Relaxed structures from a DFT study of Re on Si's site in SiO2 (P3221)

They can include metastable forms, forms that only their symmetry keeps from distorting, and reference structures, such as a clean host or a free molecule. Many lattices were held, and may come from another functional. Learned potentials proposed many of the starting structures, and made any amorphous part.

A supercell with the defect (96 O, 1 Re and 47 Si atoms, charge -1, net moment 2 μB), relaxed in HSE06:
144
Lattice="-12.2981 4.2602 0 -2.4596 -12.7805 0 7.3788 4.2602 10.8321" pbc="T T T"
Si -6.007 -10.533 0.021
Si -8.587 -6.252 0.014
Si -6.063 -2.012 0.011
Si -8.57 2.318 0.001
O -12.001 2.454 0.636
O -7.103 2.579 0.624
O -4.554 -10.395 0.694
O -7.165 -6.017 0.735
O -2.17 -5.941 0.714
O -9.55 -1.758 0.652
O -4.631 -1.756 0.699
O -4.655 -6.765 1.087
O -9.727 -6.666 1.063
O -7.09 -2.512 1.148
O -4.632 1.81 1.139
O -12.194 -5.508 1.156
O -12.003 -2.487 1.168
O -2.17 -2.485 1.167
O -9.532 1.784 1.184
O -2.089 -11.345 1.541
Si -6.076 -6.535 1.799
Si -1.152 -6.515 1.823
Si -3.62 -2.287 1.839
Si -8.535 -2.245 1.805
Si -10.999 2.005 1.812
Si -6.091 2.058 1.77
Si -3.585 -10.888 1.906
Si -11.084 -6.369 1.907
O -6.561 -7.929 2.441
O -1.718 -7.887 2.427
O -11.588 -7.823 2.424
O -4.098 -3.701 2.448
O -6.608 0.671 2.406
O -9.037 -3.62 2.471
O -11.487 0.613 2.466
O -1.815 0.586 2.55
O -8.447 -1.108 2.948
O -6.028 3.164 2.944
O -3.56 -9.689 3.002
O -5.964 -5.443 2.98
O -1.043 -5.43 3.014
O -3.601 -1.22 3.049
O 1.326 -1.127 2.958
O -10.705 -5.511 3.231
Si -7.53 -8.501 3.597
Si -2.608 -8.538 3.594
Si -5.036 -4.299 3.623
Si -0.123 -4.265 3.626
Si -7.495 0.024 3.589
Si -10.051 4.308 3.565
Si -9.87 -4.239 3.707
Si -2.707 -0.052 3.708
O -3.524 -7.385 4.243
O -8.433 -7.324 4.221
O -5.961 -3.138 4.234
O -1.08 -3.123 4.234
O -10.841 -3.105 4.311
O 1.322 1.129 4.317
O -8.407 1.151 4.284
O -3.651 1.079 4.354
O -6.522 -0.629 4.694
O -9.086 3.667 4.688
O -1.643 -9.116 4.753
O -4.136 -4.915 4.813
O 0.804 -4.863 4.804
O -4.151 3.634 4.752
O -8.858 -4.768 4.852
O -1.758 -0.663 4.86
Si -3.598 -6.304 5.432
Si -8.474 -6.231 5.411
Si -1.189 -2.052 5.436
Si -6.053 -2.007 5.384
Si -8.527 2.336 5.374
Si -3.659 2.268 5.443
Si 1.301 2.287 5.429
Si 1.333 -6.238 5.457
O -7.077 2.728 5.971
O -7.008 -6.107 6.051
O -2.16 -6.024 6.101
O -4.615 -1.777 6.071
O 0.266 -1.79 6.068
O -9.538 -1.7 6.13
O -2.191 2.516 6.056
O 2.757 2.523 6.072
O -7.099 -2.499 6.498
O 2.768 -2.419 6.543
O -7.064 6.069 6.54
O -4.582 -6.899 6.564
O 0.303 -6.765 6.582
O -2.181 -2.631 6.566
O -4.671 1.845 6.621
O 0.289 1.844 6.603
Si -6.037 -6.661 7.207
Si -8.502 -2.258 7.243
Si -3.621 -2.318 7.227
Si 1.314 -2.235 7.206
Si 3.784 2.022 7.205
Si -6.168 2.1 7.152
Si -1.178 2.052 7.224
Si -1.135 -6.508 7.25
O -6.876 0.733 7.562
O -9.057 -3.65 7.841
O 3.28 0.631 7.841
O -1.673 0.66 7.849
O -4.171 4.754 7.823
O -1.657 -7.88 7.908
O -4.173 -3.684 7.866
O 0.839 -3.608 7.899
O 1.362 -1.09 8.34
O -5.943 -5.591 8.384
O -1.018 -5.386 8.403
O 3.896 -5.437 8.424
O -3.45 -1.182 8.351
O -6.098 3.098 8.422
O 3.849 3.119 8.385
O -1.121 3.175 8.383
Si -7.358 -0.032 8.91
Si 2.334 -8.521 9.022
Si -5.181 -4.3 8.979
Si -2.581 -0.006 9.006
Si 2.357 -0.012 8.998
Si -5.104 4.213 9.027
Si -0.156 4.281 9.048
Si -0.078 -4.254 9.062
O -6.349 -3.248 9.314
O -6.025 -0.576 9.585
O 1.399 -7.392 9.687
O -1.039 -3.154 9.735
O -3.512 1.121 9.674
O 1.455 1.121 9.702
O -6.008 5.383 9.667
O -1.074 5.43 9.699
O 4.046 -3.264 9.792
O 3.305 -0.723 10.082
O -1.595 -0.605 10.129
O -4.25 -4.853 10.195
O 0.897 -4.88 10.187
O -4.154 3.604 10.175
O 0.778 3.614 10.183
O 5.72 3.622 10.177
Re -6.135 -2.093 10.826
Si 3.821 -2.059 10.82
Si -3.621 2.232 10.831
Si 6.219 2.242 10.828
